Relaxed structures: Pnma SrY2O4(001) on P4mm BaTiO3(110)

2 cells of SrY2O4(001) on 3 of BaTiO3(110), with [010] along [1-11]; the film is strained by +1.8% and −2.0% in the plane and −0.1% along its normal. The learned potential PET-MAD placed the film on the substrate, for up to three pairs of terminations. DFT then relaxed up to 6 Å on each side of the interface, with the rest of the substrate held and the rest of the film rigid, and the same atoms of each slab alone.

The interface (21 Ba, 127 O, 16 Sr, 21 Ti and 32 Y atoms), relaxed in r2SCAN+rVV10:
217
Lattice="4.0379 5.6231 0 -8.0758 5.6231 0 0 0 56" pbc="T T F"
O -6.103 7.019 6.666
O -2.065 7.019 6.666
O 1.973 7.019 6.666
Ba -4.04 5.618 7.687
Ba -0.002 5.618 7.687
Ba -4.04 11.241 7.687
O -4.111 2.929 7.849
O -0.074 2.929 7.849
O -4.111 8.552 7.849
Ti -1.979 2.592 7.93
Ti -6.017 8.215 7.93
Ti -1.979 8.215 7.93
O -6.12 4.353 9.173
O -2.082 4.353 9.173
O 1.956 4.353 9.173
O -2.053 1.456 9.336
O -6.091 7.079 9.336
O -2.053 7.079 9.336
Ti -5.972 5.542 10.643
Ti -1.935 5.542 10.643
Ti 2.103 5.542 10.643
O -4.129 5.612 10.64
O -0.091 5.612 10.64
O 3.947 5.612 10.64
Ba 0.016 2.79 10.686
Ba -4.022 8.413 10.686
Ba 0.016 8.413 10.686
O -2.063 4.217 12.068
O 1.974 4.217 12.068
O -6.101 7.029 12.068
O -2.063 7.029 12.068
O 1.974 7.029 12.068
O -2.063 9.841 12.068
Ti -1.951 2.812 13.474
O -0.085 2.812 13.474
Ba -8.063 5.623 13.474
Ba -4.025 5.623 13.474
Ba 0.013 5.623 13.474
Ti -5.989 8.435 13.474
O -4.123 8.435 13.474
Ti -1.951 8.435 13.474
O -0.085 8.435 13.474
O -2.063 4.217 14.88
O 1.974 4.217 14.88
O -6.101 7.029 14.88
O -2.063 7.029 14.88
O 1.974 7.029 14.88
O -2.063 9.841 14.88
Ba -4.025 2.812 16.286
Ba 0.013 2.812 16.286
Ti -5.989 5.623 16.286
O -4.123 5.623 16.286
Ti -1.951 5.623 16.286
O -0.085 5.623 16.286
Ti 2.087 5.623 16.286
O 3.953 5.623 16.286
Ba -4.025 8.435 16.286
O -2.063 4.217 17.692
O 1.974 4.217 17.692
O -6.101 7.029 17.692
O -2.063 7.029 17.692
O 1.974 7.029 17.692
O -2.063 9.841 17.692
Ti -1.951 2.812 19.097
O -0.085 2.812 19.097
Ba -8.063 5.623 19.097
Ba -4.025 5.623 19.097
Ba 0.013 5.623 19.097
Ti -5.989 8.435 19.097
O -4.123 8.435 19.097
Ti -1.951 8.435 19.097
O -0.085 8.435 19.097
O -2.054 4.211 20.541
O 1.96 4.237 20.522
O -2.05 7.008 20.499
O -6.101 7.054 20.46
O 1.952 7.059 20.531
O -2.063 9.818 20.463
Ba -4.02 2.822 21.93
Ba 0.005 2.791 21.91
Ti -5.984 5.593 21.933
O -4.095 5.615 21.908
O -0.08 5.63 21.925
Ti 2.069 5.557 21.907
O 3.928 5.624 21.874
Ti -1.939 5.703 21.868
Ba -4.062 8.423 21.917
O -6.112 7.01 23.244
O -2.006 7.03 23.243
O -2.042 9.831 23.214
O 1.951 4.275 23.323
O -2.018 1.429 23.489
O -2.03 4.251 23.491
Ba -4.026 11.172 24.614
Ti -2.002 2.904 24.701
Ba -4.168 5.542 24.696
O -4.093 8.46 24.749
Ti 1.877 2.738 24.846
O -0.017 2.777 24.792
Ba 0.015 5.667 24.787
Ti -2.23 8.282 24.811
O -3.81 2.735 25.024
O -2.255 6.843 25.922
O -6.039 6.964 25.968
O -1.819 9.598 25.985
O 1.792 3.943 26.373
O -1.827 3.766 26.675
O -0.507 0.758 26.876
O 0.21 6.615 27.381
Y -4.073 3.139 27.536
Sr -4.375 7.979 27.466
Y 0.034 2.676 27.604
Sr -6.572 5.24 27.791
Y -1.776 5.876 27.934
Y 1.969 5.542 28.014
O -4.031 5.458 28.108
O -2.074 8.174 28.334
O -6.478 7.292 29.005
O -4.489 9.94 29.11
O 0.398 4.333 29.275
O -1.458 1.615 29.414
O -3.952 3.261 29.985
O -1.936 6.011 30.148
Y 2.109 3.241 30.532
Y -4.147 5.484 30.459
Y -2.181 8.342 30.492
Y 0.065 0.484 30.597
Sr -1.491 3.626 30.905
Sr 0.479 6.521 30.929
O -6.237 4.891 31.218
O -4.242 7.67 31.29
O 2.581 5.049 31.747
O 0.617 2.211 31.79
O -3.448 5.027 32.545
O -1.429 7.838 32.545
O -2.221 2.062 33.011
O -0.202 4.873 33.011
Sr -5.55 6.483 33.33
Sr -3.531 9.294 33.33
Y -0.163 2.731 33.803
Y -3.946 3.252 33.779
Y 1.856 5.543 33.803
Y -1.927 6.064 33.779
O 0.077 0.441 34.176
O 2.096 3.252 34.176
O -5.582 4.415 34.919
O -3.563 7.227 34.919
O -2.484 4.331 35.3
O -0.465 7.143 35.3
O -0.065 2.681 36.043
O 1.954 5.493 36.043
Y 0.174 0.392 36.416
Y 2.193 3.204 36.416
Y -4.12 5.495 36.442
Y -2.1 8.307 36.442
Sr -2.516 2.263 36.889
Sr -0.497 5.074 36.889
O -5.844 6.684 37.211
O -3.825 9.496 37.211
O -4.613 3.716 37.672
O -2.594 6.528 37.672
O -0.576 0.906 38.482
O 1.443 3.717 38.482
O -1.806 3.873 38.943
O 0.213 6.685 38.943
Sr -6.554 5.072 39.265
Sr -4.535 7.883 39.265
Y -0.081 2.684 39.712
Y -3.863 3.206 39.739
Y 1.938 5.496 39.712
Y -1.844 6.017 39.739
O -4.103 5.494 40.111
O -2.084 8.305 40.111
O -6.521 7.142 40.855
O -4.503 9.954 40.855
O -1.545 1.602 41.235
O 0.474 4.414 41.235
O -3.961 3.253 41.979
O -1.942 6.065 41.979
Y 0.093 0.44 42.376
Y 2.111 3.252 42.376
Y -4.2 5.543 42.352
Y -2.181 8.354 42.352
Sr -1.511 3.672 42.825
Sr 0.508 6.483 42.825
O -6.259 4.874 43.145
O -4.24 7.686 43.145
O 0.587 2.217 43.608
O 2.606 5.029 43.608
O -3.448 5.027 44.416
O -1.429 7.838 44.416
O -2.189 2.047 44.843
O -0.17 4.859 44.843
Sr -5.496 6.444 45.24
Sr -3.477 9.256 45.24
Y -3.939 3.251 45.632
Y -1.92 6.063 45.632
Y -0.17 2.738 45.674
Y 1.849 5.549 45.674
O 0.08 0.444 46.019
O 2.099 3.256 46.019
O -5.553 4.382 46.759
O -3.534 7.193 46.759
O -2.318 4.231 47.05
O -0.299 7.043 47.05
O 0.017 2.614 48.073
O 2.036 5.426 48.073
Y -7.675 5.87 48.154
Y -5.656 8.681 48.154
Y -3.997 5.418 48.432
Y -1.978 8.23 48.432
Sr -2.462 2.234 48.562
Sr -0.443 5.046 48.562
O -5.778 6.641 48.807
O -3.759 9.452 48.807
O -4.256 3.473 49.336
O -2.237 6.285 49.336

The strained slab of Pnma SrY2O4(001) alone (64 O, 16 Sr and 32 Y atoms), relaxed in r2SCAN+rVV10:
112
Lattice="4.0379 5.6231 0 -8.0758 5.6231 0 0 0 35.84" pbc="T T F"
O -0.239 0.677 6.678
O 1.78 3.489 6.678
O -1.745 3.835 7.198
O 0.274 6.647 7.197
Sr -6.528 5.062 7.449
Sr -4.509 7.874 7.449
Y 0.03 2.616 7.594
Y 2.048 5.428 7.595
Y -3.654 3.073 7.823
Y -1.635 5.885 7.823
O -4.033 5.434 7.916
O -2.014 8.246 7.917
O -6.377 7.057 8.945
O -4.357 9.868 8.946
O -1.509 1.567 9.252
O 0.511 4.379 9.252
O -3.956 3.254 9.958
O -1.936 6.066 9.958
Y -4.204 5.543 10.313
Y -2.187 8.356 10.312
Y 0.094 0.44 10.382
Y 2.113 3.252 10.382
Sr -1.464 3.642 10.77
Sr 0.554 6.454 10.772
O -6.225 4.855 11.123
O -4.207 7.666 11.123
O 0.613 2.196 11.608
O 2.633 5.007 11.608
O -3.453 5.029 12.377
O -1.434 7.84 12.377
O -2.225 2.064 12.842
O -0.206 4.875 12.842
Sr -5.554 6.485 13.161
Sr -3.536 9.296 13.161
Y -0.168 2.733 13.634
Y -3.95 3.254 13.61
Y 1.851 5.545 13.634
Y -1.931 6.065 13.61
O 0.072 0.442 14.007
O 2.091 3.254 14.007
O -5.586 4.417 14.75
O -3.567 7.229 14.75
O -2.489 4.333 15.131
O -0.47 7.145 15.131
O -0.07 2.683 15.874
O 1.949 5.495 15.874
Y 0.169 0.394 16.247
Y 2.188 3.206 16.247
Y -4.124 5.497 16.273
Y -2.105 8.309 16.273
Sr -2.52 2.265 16.72
Sr -0.501 5.076 16.72
O -5.849 6.686 17.043
O -3.83 9.498 17.043
O -4.618 3.718 17.503
O -2.599 6.53 17.503
O -0.581 0.907 18.313
O 1.438 3.719 18.313
O -1.81 3.875 18.775
O 0.209 6.686 18.775
Sr -6.559 5.073 19.096
Sr -4.54 7.885 19.096
Y -0.086 2.686 19.544
Y 1.933 5.497 19.544
Y -3.868 3.208 19.57
Y -1.849 6.019 19.57
O -4.107 5.495 19.942
O -2.088 8.307 19.942
O -6.526 7.144 20.686
O -4.507 9.955 20.686
O -1.549 1.604 21.066
O 0.47 4.416 21.066
O -3.966 3.255 21.81
O -1.947 6.066 21.81
Y 0.088 0.442 22.207
Y 2.107 3.254 22.207
Y -4.204 5.544 22.183
Y -2.185 8.356 22.183
Sr -1.516 3.674 22.656
Sr 0.503 6.485 22.656
O -6.263 4.876 22.977
O -4.244 7.687 22.977
O 0.583 2.219 23.439
O 2.602 5.031 23.439
O -3.453 5.029 24.247
O -1.434 7.84 24.247
O -2.194 2.049 24.675
O -0.175 4.861 24.675
Sr -5.501 6.446 25.071
Sr -3.482 9.258 25.071
Y -0.175 2.739 25.505
Y -3.944 3.253 25.463
Y 1.844 5.551 25.505
Y -1.925 6.064 25.463
O 0.076 0.446 25.85
O 2.095 3.258 25.85
O -5.557 4.383 26.59
O -3.538 7.195 26.59
O -2.322 4.233 26.881
O -0.304 7.044 26.881
O 0.012 2.616 27.904
O 2.031 5.428 27.904
Y -7.68 5.872 27.985
Y -5.661 8.683 27.985
Y -4.001 5.42 28.264
Y -1.982 8.232 28.264
Sr -2.467 2.236 28.393
Sr -0.448 5.047 28.393
O -5.783 6.642 28.638
O -3.764 9.454 28.638
O -4.26 3.475 29.167
O -2.241 6.287 29.167
